Relaxed structures from a DFT study of an adlayer of (CH3)3CN on Mo/N-terminated β-Mo2N(001)

They can include metastable forms and reference structures, such as a clean host or a free molecule. Learned potentials proposed many of the starting structures, and made any amorphous part.

A slab (C8H18Mo108N56), relaxed in rev-vdW-DF2 with the first 108 atoms held:
190
Lattice="12.7318 0 0 0 12.7318 0 0 0 30" pbc="T T F"
Mo 2.132 0 6
Mo 6.376 0 6
Mo 10.62 0 6
Mo 2.132 4.244 6
Mo 6.376 4.244 6
Mo 10.62 4.244 6
Mo 2.132 8.488 6
Mo 6.376 8.488 6
Mo 10.62 8.488 6
N 0.01 0 6.094
N 4.254 0 6.094
N 8.498 0 6.094
N 0.01 4.244 6.094
N 4.254 4.244 6.094
N 8.498 4.244 6.094
N 0.01 8.488 6.094
N 4.254 8.488 6.094
N 8.498 8.488 6.094
Mo 0.01 2.122 6.189
Mo 4.254 2.122 6.189
Mo 8.498 2.122 6.189
Mo 0.01 6.366 6.189
Mo 4.254 6.366 6.189
Mo 8.498 6.366 6.189
Mo 0.01 10.61 6.189
Mo 4.254 10.61 6.189
Mo 8.498 10.61 6.189
Mo 2.132 2.122 7.997
Mo 6.376 2.122 7.997
Mo 10.62 2.122 7.997
Mo 2.132 6.366 7.997
Mo 6.376 6.366 7.997
Mo 10.62 6.366 7.997
Mo 2.132 10.61 7.997
Mo 6.376 10.61 7.997
Mo 10.62 10.61 7.997
N 2.132 0 8.091
N 6.376 0 8.091
N 10.62 0 8.091
N 2.132 4.244 8.091
N 6.376 4.244 8.091
N 10.62 4.244 8.091
N 2.132 8.488 8.091
N 6.376 8.488 8.091
N 10.62 8.488 8.091
Mo 0.01 0 8.185
Mo 4.254 0 8.185
Mo 8.498 0 8.185
Mo 0.01 4.244 8.185
Mo 4.254 4.244 8.185
Mo 8.498 4.244 8.185
Mo 0.01 8.488 8.185
Mo 4.254 8.488 8.185
Mo 8.498 8.488 8.185
Mo 0.01 2.122 9.993
Mo 4.254 2.122 9.993
Mo 8.498 2.122 9.993
Mo 0.01 6.366 9.993
Mo 4.254 6.366 9.993
Mo 8.498 6.366 9.993
Mo 0.01 10.61 9.993
Mo 4.254 10.61 9.993
Mo 8.498 10.61 9.993
N 2.132 2.122 10.088
N 6.376 2.122 10.088
N 10.62 2.122 10.088
N 2.132 6.366 10.088
N 6.376 6.366 10.088
N 10.62 6.366 10.088
N 2.132 10.61 10.088
N 6.376 10.61 10.088
N 10.62 10.61 10.088
Mo 2.132 0 10.182
Mo 6.376 0 10.182
Mo 10.62 0 10.182
Mo 2.132 4.244 10.182
Mo 6.376 4.244 10.182
Mo 10.62 4.244 10.182
Mo 2.132 8.488 10.182
Mo 6.376 8.488 10.182
Mo 10.62 8.488 10.182
Mo 0.01 0 11.99
Mo 4.254 0 11.99
Mo 8.498 0 11.99
Mo 0.01 4.244 11.99
Mo 4.254 4.244 11.99
Mo 8.498 4.244 11.99
Mo 0.01 8.488 11.99
Mo 4.254 8.488 11.99
Mo 8.498 8.488 11.99
N 0.01 2.122 12.084
N 4.254 2.122 12.084
N 8.498 2.122 12.084
N 0.01 6.366 12.084
N 4.254 6.366 12.084
N 8.498 6.366 12.084
N 0.01 10.61 12.084
N 4.254 10.61 12.084
N 8.498 10.61 12.084
Mo 2.132 2.122 12.178
Mo 6.376 2.122 12.178
Mo 10.62 2.122 12.178
Mo 2.132 6.366 12.178
Mo 6.376 6.366 12.178
Mo 10.62 6.366 12.178
Mo 2.132 10.61 12.178
Mo 6.376 10.61 12.178
Mo 10.62 10.61 12.178
N 4.248 0.007 14.049
N 0.018 8.483 14.05
Mo 6.38 0.018 14.137
N 8.5 0.005 14.055
N 4.255 4.234 14.072
N 8.5 4.244 14.056
N 0.012 4.255 14.074
N 4.26 8.499 14.076
N 8.499 8.484 14.053
Mo 10.616 8.466 14.139
N 0.005 12.722 14.076
Mo 0.03 2.124 14.185
Mo 4.316 2.13 14.228
Mo 2.134 4.234 14.17
Mo 6.367 4.224 14.164
Mo 10.63 4.263 14.172
Mo 4.226 6.364 14.185
Mo 8.591 6.363 14.242
Mo 12.698 6.362 14.239
Mo 2.147 8.5 14.162
Mo 6.374 8.494 14.155
Mo 0.027 10.608 14.248
Mo 2.119 12.723 14.161
Mo 10.621 12.722 14.166
Mo 8.415 2.127 14.253
Mo 4.241 10.614 14.251
Mo 8.494 10.609 14.274
Mo 4.258 0.001 16.041
Mo 1.983 2.125 16.025
Mo 6.373 2.129 15.991
Mo 10.765 2.114 16.018
Mo 2.237 6.364 15.996
Mo 6.227 6.369 16.032
Mo 10.63 6.362 15.99
Mo 12.729 8.503 16.041
Mo 2.139 10.608 15.987
Mo 6.368 10.609 15.98
Mo 10.629 10.611 15.977
Mo 8.47 0.003 16.055
Mo 0.028 0.173 16.085
Mo 12.715 4.06 16.086
Mo 8.494 4.263 16.053
Mo 4.261 4.432 16.086
Mo 4.22 8.304 16.088
Mo 8.517 8.476 16.054
N 6.362 0.011 16.322
N 6.409 4.21 16.324
N 2.129 4.258 16.289
N 10.579 4.273 16.332
N 2.087 8.513 16.323
N 6.407 8.537 16.288
N 10.627 8.48 16.323
N 2.17 12.695 16.317
N 10.583 12.69 16.306
N 0.019 2.115 17.23
N 4.384 6.388 17.237
C 12.706 2.09 18.735
C 4.336 6.369 18.738
H 10.659 1.329 18.821
H 4.167 4.188 18.813
H 2.209 5.876 18.757
H 0.056 12.638 18.836
H 1.652 0.704 18.944
H 10.781 3.117 18.864
H 0.332 4.236 18.926
H 2.557 7.628 18.89
H 1.813 3.24 18.962
H 5.841 4.798 18.954
H 6.297 7.296 18.992
H 4.946 8.457 18.954
C 0.595 0.784 19.243
C 11.247 2.179 19.207
C 4.796 4.994 19.239
C 2.893 6.625 19.196
C 0.761 3.283 19.287
C 5.254 7.457 19.308
H 0.535 0.724 20.341
H 11.19 2.154 20.307
H 4.713 4.928 20.336
H 2.806 6.552 20.292
H 0.732 3.296 20.388
H 5.215 7.458 20.408

A slab (C12H27Mo108N57), relaxed in rev-vdW-DF2 with the first 108 atoms held:
204
Lattice="12.7318 0 0 0 12.7318 0 0 0 30" pbc="T T F"
Mo 2.132 0 6
Mo 6.376 0 6
Mo 10.62 0 6
Mo 2.132 4.244 6
Mo 6.376 4.244 6
Mo 10.62 4.244 6
Mo 2.132 8.488 6
Mo 6.376 8.488 6
Mo 10.62 8.488 6
N 0.01 0 6.094
N 4.254 0 6.094
N 8.498 0 6.094
N 0.01 4.244 6.094
N 4.254 4.244 6.094
N 8.498 4.244 6.094
N 0.01 8.488 6.094
N 4.254 8.488 6.094
N 8.498 8.488 6.094
Mo 0.01 2.122 6.189
Mo 4.254 2.122 6.189
Mo 8.498 2.122 6.189
Mo 0.01 6.366 6.189
Mo 4.254 6.366 6.189
Mo 8.498 6.366 6.189
Mo 0.01 10.61 6.189
Mo 4.254 10.61 6.189
Mo 8.498 10.61 6.189
Mo 2.132 2.122 7.997
Mo 6.376 2.122 7.997
Mo 10.62 2.122 7.997
Mo 2.132 6.366 7.997
Mo 6.376 6.366 7.997
Mo 10.62 6.366 7.997
Mo 2.132 10.61 7.997
Mo 6.376 10.61 7.997
Mo 10.62 10.61 7.997
N 2.132 0 8.091
N 6.376 0 8.091
N 10.62 0 8.091
N 2.132 4.244 8.091
N 6.376 4.244 8.091
N 10.62 4.244 8.091
N 2.132 8.488 8.091
N 6.376 8.488 8.091
N 10.62 8.488 8.091
Mo 0.01 0 8.185
Mo 4.254 0 8.185
Mo 8.498 0 8.185
Mo 0.01 4.244 8.185
Mo 4.254 4.244 8.185
Mo 8.498 4.244 8.185
Mo 0.01 8.488 8.185
Mo 4.254 8.488 8.185
Mo 8.498 8.488 8.185
Mo 0.01 2.122 9.993
Mo 4.254 2.122 9.993
Mo 8.498 2.122 9.993
Mo 0.01 6.366 9.993
Mo 4.254 6.366 9.993
Mo 8.498 6.366 9.993
Mo 0.01 10.61 9.993
Mo 4.254 10.61 9.993
Mo 8.498 10.61 9.993
N 2.132 2.122 10.088
N 6.376 2.122 10.088
N 10.62 2.122 10.088
N 2.132 6.366 10.088
N 6.376 6.366 10.088
N 10.62 6.366 10.088
N 2.132 10.61 10.088
N 6.376 10.61 10.088
N 10.62 10.61 10.088
Mo 2.132 0 10.182
Mo 6.376 0 10.182
Mo 10.62 0 10.182
Mo 2.132 4.244 10.182
Mo 6.376 4.244 10.182
Mo 10.62 4.244 10.182
Mo 2.132 8.488 10.182
Mo 6.376 8.488 10.182
Mo 10.62 8.488 10.182
Mo 0.01 0 11.99
Mo 4.254 0 11.99
Mo 8.498 0 11.99
Mo 0.01 4.244 11.99
Mo 4.254 4.244 11.99
Mo 8.498 4.244 11.99
Mo 0.01 8.488 11.99
Mo 4.254 8.488 11.99
Mo 8.498 8.488 11.99
N 0.01 2.122 12.084
N 4.254 2.122 12.084
N 8.498 2.122 12.084
N 0.01 6.366 12.084
N 4.254 6.366 12.084
N 8.498 6.366 12.084
N 0.01 10.61 12.084
N 4.254 10.61 12.084
N 8.498 10.61 12.084
Mo 2.132 2.122 12.178
Mo 6.376 2.122 12.178
Mo 10.62 2.122 12.178
Mo 2.132 6.366 12.178
Mo 6.376 6.366 12.178
Mo 10.62 6.366 12.178
Mo 2.132 10.61 12.178
Mo 6.376 10.61 12.178
Mo 10.62 10.61 12.178
N 4.256 0.004 14.052
N 8.502 0.017 14.073
N 4.255 4.235 14.069
N 8.499 4.248 14.052
N 0.014 4.261 14.073
N 0.012 8.492 14.052
N 4.258 8.505 14.073
N 8.498 8.479 14.069
N 0.011 12.723 14.069
Mo 6.392 0.023 14.166
Mo 0.002 2.124 14.186
Mo 4.337 2.132 14.226
Mo 8.441 2.124 14.247
Mo 2.133 4.231 14.159
Mo 6.362 4.218 14.164
Mo 10.636 4.267 14.166
Mo 4.246 6.368 14.186
Mo 8.581 6.376 14.226
Mo 12.685 6.368 14.247
Mo 2.148 8.511 14.166
Mo 6.377 8.475 14.159
Mo 10.606 8.462 14.164
Mo 0.093 10.62 14.226
Mo 4.197 10.612 14.247
Mo 8.49 10.612 14.186
Mo 2.118 12.706 14.164
Mo 10.621 12.719 14.159
Mo 4.243 0.035 16.039
Mo 1.982 2.123 16.03
Mo 6.388 2.122 15.995
Mo 10.728 2.118 15.995
Mo 8.487 4.279 16.039
Mo 2.24 6.362 15.995
Mo 6.226 6.367 16.031
Mo 10.632 6.366 15.995
Mo -0.001 8.523 16.039
Mo 2.144 10.61 15.995
Mo 6.484 10.606 15.995
Mo 10.47 10.611 16.031
Mo 0.034 0.191 16.083
Mo 12.682 4.05 16.088
Mo 4.278 4.435 16.083
Mo 4.195 8.294 16.088
Mo 8.522 8.679 16.083
Mo 8.439 12.538 16.088
N 6.322 0.027 16.338
N 10.615 0.018 16.267
N 6.412 4.206 16.331
N 2.127 4.262 16.266
N 10.566 4.271 16.338
N 10.655 8.45 16.331
N 2.078 8.515 16.338
N 6.371 8.506 16.267
N 2.168 12.694 16.331
N 0.122 2.136 17.248
N 4.367 6.38 17.248
N 8.611 10.624 17.248
C 0.065 2.11 18.747
C 4.309 6.353 18.747
C 8.553 10.598 18.747
H 10.685 1.564 18.752
H 4.205 4.17 18.827
H 2.197 5.811 18.751
H 8.457 8.414 18.83
H 6.443 10.047 18.752
H 12.697 12.658 18.829
H 10.987 3.323 18.898
H 2.501 7.569 18.898
H 6.74 11.807 18.897
H 1.617 0.589 18.97
H 1.989 3.105 18.998
H 0.591 4.213 18.969
H 5.859 4.83 18.969
H 6.235 7.345 18.999
H 4.838 8.455 18.971
H 10.109 9.081 18.971
H 10.475 11.598 18.998
H 9.074 12.702 18.969
C 11.346 2.326 19.2
C 2.858 6.572 19.199
C 7.101 10.811 19.199
C 0.567 0.752 19.254
C 0.943 3.227 19.32
C 4.808 4.994 19.253
C 5.189 7.468 19.321
C 9.058 9.241 19.255
C 9.428 11.717 19.321
H 11.254 2.245 20.295
H 2.766 6.49 20.295
H 7.01 10.73 20.295
H 0.484 0.688 20.351
H 0.909 3.226 20.422
H 4.725 4.929 20.35
H 5.155 7.466 20.423
H 8.975 9.177 20.352
H 9.394 11.716 20.422

A slab (C12H27Mo108N57), relaxed in rev-vdW-DF2 with the first 108 atoms held:
204
Lattice="12.7318 0 0 0 12.7318 0 0 0 30" pbc="T T F"
Mo 2.132 0 6
Mo 6.376 0 6
Mo 10.62 0 6
Mo 2.132 4.244 6
Mo 6.376 4.244 6
Mo 10.62 4.244 6
Mo 2.132 8.488 6
Mo 6.376 8.488 6
Mo 10.62 8.488 6
N 0.01 0 6.094
N 4.254 0 6.094
N 8.498 0 6.094
N 0.01 4.244 6.094
N 4.254 4.244 6.094
N 8.498 4.244 6.094
N 0.01 8.488 6.094
N 4.254 8.488 6.094
N 8.498 8.488 6.094
Mo 0.01 2.122 6.189
Mo 4.254 2.122 6.189
Mo 8.498 2.122 6.189
Mo 0.01 6.366 6.189
Mo 4.254 6.366 6.189
Mo 8.498 6.366 6.189
Mo 0.01 10.61 6.189
Mo 4.254 10.61 6.189
Mo 8.498 10.61 6.189
Mo 2.132 2.122 7.997
Mo 6.376 2.122 7.997
Mo 10.62 2.122 7.997
Mo 2.132 6.366 7.997
Mo 6.376 6.366 7.997
Mo 10.62 6.366 7.997
Mo 2.132 10.61 7.997
Mo 6.376 10.61 7.997
Mo 10.62 10.61 7.997
N 2.132 0 8.091
N 6.376 0 8.091
N 10.62 0 8.091
N 2.132 4.244 8.091
N 6.376 4.244 8.091
N 10.62 4.244 8.091
N 2.132 8.488 8.091
N 6.376 8.488 8.091
N 10.62 8.488 8.091
Mo 0.01 0 8.185
Mo 4.254 0 8.185
Mo 8.498 0 8.185
Mo 0.01 4.244 8.185
Mo 4.254 4.244 8.185
Mo 8.498 4.244 8.185
Mo 0.01 8.488 8.185
Mo 4.254 8.488 8.185
Mo 8.498 8.488 8.185
Mo 0.01 2.122 9.993
Mo 4.254 2.122 9.993
Mo 8.498 2.122 9.993
Mo 0.01 6.366 9.993
Mo 4.254 6.366 9.993
Mo 8.498 6.366 9.993
Mo 0.01 10.61 9.993
Mo 4.254 10.61 9.993
Mo 8.498 10.61 9.993
N 2.132 2.122 10.088
N 6.376 2.122 10.088
N 10.62 2.122 10.088
N 2.132 6.366 10.088
N 6.376 6.366 10.088
N 10.62 6.366 10.088
N 2.132 10.61 10.088
N 6.376 10.61 10.088
N 10.62 10.61 10.088
Mo 2.132 0 10.182
Mo 6.376 0 10.182
Mo 10.62 0 10.182
Mo 2.132 4.244 10.182
Mo 6.376 4.244 10.182
Mo 10.62 4.244 10.182
Mo 2.132 8.488 10.182
Mo 6.376 8.488 10.182
Mo 10.62 8.488 10.182
Mo 0.01 0 11.99
Mo 4.254 0 11.99
Mo 8.498 0 11.99
Mo 0.01 4.244 11.99
Mo 4.254 4.244 11.99
Mo 8.498 4.244 11.99
Mo 0.01 8.488 11.99
Mo 4.254 8.488 11.99
Mo 8.498 8.488 11.99
N 0.01 2.122 12.084
N 4.254 2.122 12.084
N 8.498 2.122 12.084
N 0.01 6.366 12.084
N 4.254 6.366 12.084
N 8.498 6.366 12.084
N 0.01 10.61 12.084
N 4.254 10.61 12.084
N 8.498 10.61 12.084
Mo 2.132 2.122 12.178
Mo 6.376 2.122 12.178
Mo 10.62 2.122 12.178
Mo 2.132 6.366 12.178
Mo 6.376 6.366 12.178
Mo 10.62 6.366 12.178
Mo 2.132 10.61 12.178
Mo 6.376 10.61 12.178
Mo 10.62 10.61 12.178
N 4.255 0 14.052
N 8.501 0.015 14.071
N 4.253 4.232 14.069
N 8.498 4.247 14.053
N 0.012 4.258 14.072
N 0.01 8.488 14.051
N 4.257 8.503 14.072
N 8.496 8.476 14.072
N 0.009 12.719 14.069
Mo 6.39 0.018 14.163
Mo 0.006 2.123 14.186
Mo 4.332 2.126 14.229
Mo 8.433 2.124 14.24
Mo 2.132 4.238 14.161
Mo 6.362 4.223 14.163
Mo 10.634 4.268 14.168
Mo 4.253 6.367 14.187
Mo 8.571 6.374 14.233
Mo 12.676 6.364 14.239
Mo 2.147 8.509 14.164
Mo 6.376 8.486 14.166
Mo 10.604 8.463 14.168
Mo 0.083 10.614 14.234
Mo 4.185 10.608 14.236
Mo 8.494 10.61 14.187
Mo 2.118 12.708 14.162
Mo 10.622 12.727 14.162
Mo 4.251 0.009 16.04
Mo 1.982 2.122 16.028
Mo 6.379 2.122 15.993
Mo 10.748 2.12 16
Mo 8.492 4.266 16.041
Mo 2.265 6.366 16.007
Mo 6.225 6.364 16.035
Mo 10.623 6.366 15.997
Mo 0.008 8.496 16.038
Mo 2.138 10.61 15.995
Mo 6.522 10.609 16.033
Mo 10.479 10.61 16.01
Mo 0.044 0.191 16.081
Mo 12.692 4.054 16.087
Mo 4.284 4.424 16.08
Mo 4.212 8.302 16.089
Mo 8.533 8.675 16.089
Mo 8.454 12.55 16.08
N 6.329 0.037 16.333
N 10.618 0.004 16.272
N 6.415 4.208 16.333
N 2.128 4.254 16.27
N 10.571 4.272 16.34
N 2.086 8.519 16.334
N 6.375 8.489 16.278
N 10.662 8.455 16.337
N 2.173 12.693 16.33
N 0.075 2.117 17.246
N 4.281 6.365 17.24
N 8.502 10.626 17.24
C 0.02 2.101 18.748
H 3.997 4.118 18.749
H 2.061 5.874 18.729
C 4.206 6.3 18.74
C 8.582 10.698 18.741
H 8.573 0.158 18.761
H 10.781 1.17 18.818
H 10.746 2.961 18.847
H 10.664 11.368 18.755
H 0.192 4.27 18.919
H 5.678 4.697 18.946
H 2.466 7.607 18.913
H 10.462 9.593 18.877
H 0.286 12.665 18.883
H 1.805 0.861 18.98
H 1.751 3.402 18.984
H 6.181 7.161 19.023
H 4.858 8.355 19.015
H 8.133 8.583 19.004
H 6.706 9.651 19.036
H 6.959 12.147 18.955
C 11.287 2.069 19.205
C 4.629 4.901 19.21
C 2.767 6.586 19.192
C 10.045 10.564 19.188
C 8.023 12.045 19.219
C 0.746 0.858 19.28
C 0.697 3.361 19.296
C 5.144 7.342 19.346
C 7.757 9.564 19.347
H 11.216 2.049 20.305
H 4.519 4.805 20.303
H 2.67 6.484 20.286
H 10.127 10.634 20.286
H 8.125 12.146 20.311
H 0.689 0.814 20.379
H 0.653 3.385 20.397
H 5.107 7.316 20.447
H 7.804 9.583 20.448

A slab (C12H27Mo108N57), relaxed in rev-vdW-DF2 with the first 108 atoms held:
204
Lattice="12.7318 0 0 0 12.7318 0 0 0 30" pbc="T T F"
Mo 2.132 0 6
Mo 6.376 0 6
Mo 10.62 0 6
Mo 2.132 4.244 6
Mo 6.376 4.244 6
Mo 10.62 4.244 6
Mo 2.132 8.488 6
Mo 6.376 8.488 6
Mo 10.62 8.488 6
N 0.01 0 6.094
N 4.254 0 6.094
N 8.498 0 6.094
N 0.01 4.244 6.094
N 4.254 4.244 6.094
N 8.498 4.244 6.094
N 0.01 8.488 6.094
N 4.254 8.488 6.094
N 8.498 8.488 6.094
Mo 0.01 2.122 6.189
Mo 4.254 2.122 6.189
Mo 8.498 2.122 6.189
Mo 0.01 6.366 6.189
Mo 4.254 6.366 6.189
Mo 8.498 6.366 6.189
Mo 0.01 10.61 6.189
Mo 4.254 10.61 6.189
Mo 8.498 10.61 6.189
Mo 2.132 2.122 7.997
Mo 6.376 2.122 7.997
Mo 10.62 2.122 7.997
Mo 2.132 6.366 7.997
Mo 6.376 6.366 7.997
Mo 10.62 6.366 7.997
Mo 2.132 10.61 7.997
Mo 6.376 10.61 7.997
Mo 10.62 10.61 7.997
N 2.132 0 8.091
N 6.376 0 8.091
N 10.62 0 8.091
N 2.132 4.244 8.091
N 6.376 4.244 8.091
N 10.62 4.244 8.091
N 2.132 8.488 8.091
N 6.376 8.488 8.091
N 10.62 8.488 8.091
Mo 0.01 0 8.185
Mo 4.254 0 8.185
Mo 8.498 0 8.185
Mo 0.01 4.244 8.185
Mo 4.254 4.244 8.185
Mo 8.498 4.244 8.185
Mo 0.01 8.488 8.185
Mo 4.254 8.488 8.185
Mo 8.498 8.488 8.185
Mo 0.01 2.122 9.993
Mo 4.254 2.122 9.993
Mo 8.498 2.122 9.993
Mo 0.01 6.366 9.993
Mo 4.254 6.366 9.993
Mo 8.498 6.366 9.993
Mo 0.01 10.61 9.993
Mo 4.254 10.61 9.993
Mo 8.498 10.61 9.993
N 2.132 2.122 10.088
N 6.376 2.122 10.088
N 10.62 2.122 10.088
N 2.132 6.366 10.088
N 6.376 6.366 10.088
N 10.62 6.366 10.088
N 2.132 10.61 10.088
N 6.376 10.61 10.088
N 10.62 10.61 10.088
Mo 2.132 0 10.182
Mo 6.376 0 10.182
Mo 10.62 0 10.182
Mo 2.132 4.244 10.182
Mo 6.376 4.244 10.182
Mo 10.62 4.244 10.182
Mo 2.132 8.488 10.182
Mo 6.376 8.488 10.182
Mo 10.62 8.488 10.182
Mo 0.01 0 11.99
Mo 4.254 0 11.99
Mo 8.498 0 11.99
Mo 0.01 4.244 11.99
Mo 4.254 4.244 11.99
Mo 8.498 4.244 11.99
Mo 0.01 8.488 11.99
Mo 4.254 8.488 11.99
Mo 8.498 8.488 11.99
N 0.01 2.122 12.084
N 4.254 2.122 12.084
N 8.498 2.122 12.084
N 0.01 6.366 12.084
N 4.254 6.366 12.084
N 8.498 6.366 12.084
N 0.01 10.61 12.084
N 4.254 10.61 12.084
N 8.498 10.61 12.084
Mo 2.132 2.122 12.178
Mo 6.376 2.122 12.178
Mo 10.62 2.122 12.178
Mo 2.132 6.366 12.178
Mo 6.376 6.366 12.178
Mo 10.62 6.366 12.178
Mo 2.132 10.61 12.178
Mo 6.376 10.61 12.178
Mo 10.62 10.61 12.178
N 0.012 0.005 14.052
N 4.258 0.017 14.073
N 0.011 4.235 14.069
N 4.256 4.248 14.052
N 8.502 4.261 14.073
N 0.014 8.505 14.073
N 4.255 8.479 14.069
N 8.5 8.492 14.052
N 8.499 12.723 14.069
Mo 2.148 0.023 14.166
Mo 0.093 2.132 14.226
Mo 4.198 2.125 14.247
Mo 8.49 2.124 14.186
Mo 2.118 4.218 14.164
Mo 10.621 4.231 14.159
Mo 6.392 4.267 14.166
Mo 0.002 6.368 14.186
Mo 4.337 6.376 14.226
Mo 8.442 6.369 14.247
Mo 2.133 8.475 14.159
Mo 6.362 8.462 14.164
Mo 10.636 8.511 14.166
Mo 4.246 10.612 14.186
Mo 8.581 10.62 14.226
Mo 12.686 10.613 14.247
Mo 6.377 12.719 14.159
Mo 10.606 12.706 14.164
Mo -0.001 0.036 16.039
Mo 2.143 2.122 15.995
Mo 6.483 2.119 15.994
Mo 10.47 2.124 16.031
Mo 4.243 4.28 16.039
Mo 1.982 6.368 16.031
Mo 6.387 6.366 15.995
Mo 10.726 6.362 15.994
Mo 8.487 8.524 16.039
Mo 2.239 10.606 15.994
Mo 6.226 10.611 16.031
Mo 10.631 10.61 15.995
Mo 8.522 0.192 16.084
Mo 8.439 4.05 16.088
Mo 0.034 4.436 16.084
Mo 12.683 8.294 16.088
Mo 4.278 8.68 16.084
Mo 4.195 12.538 16.088
N 2.078 0.027 16.338
N 6.371 0.019 16.266
N 2.168 4.206 16.331
N 6.322 4.271 16.338
N 10.615 4.263 16.267
N 6.412 8.45 16.331
N 2.127 8.507 16.267
N 10.566 8.515 16.338
N 10.656 12.694 16.331
N 8.614 2.136 17.248
N 0.126 6.38 17.248
N 4.37 10.624 17.248
H 6.449 1.541 18.748
C 8.553 2.113 18.748
H 10.693 5.786 18.748
C 0.066 6.356 18.748
H 2.206 10.027 18.749
C 4.31 10.601 18.748
H 12.722 4.172 18.837
H 4.238 8.416 18.838
H 8.48 12.66 18.838
H 6.729 3.304 18.892
H 10.974 7.548 18.892
H 2.484 11.79 18.892
H 10.124 0.612 18.976
H 10.465 3.134 19
H 9.052 4.223 18.964
H 1.635 4.853 18.975
H 1.978 7.376 19
H 0.565 8.466 18.965
H 5.882 9.101 18.975
H 6.22 11.623 18.999
H 4.807 12.712 18.963
C 7.099 2.312 19.196
C 11.344 6.556 19.196
C 2.856 10.799 19.196
C 9.072 0.763 19.26
C 9.416 3.243 19.319
C 0.583 5.005 19.259
C 0.929 7.485 19.32
C 4.829 9.251 19.26
C 5.172 11.732 19.319
H 7.005 2.232 20.291
H 11.25 6.475 20.291
H 2.763 10.719 20.292
H 8.99 0.703 20.357
H 9.378 3.246 20.421
H 0.501 4.945 20.356
H 0.893 7.487 20.421
H 4.748 9.192 20.357
H 5.135 11.735 20.42
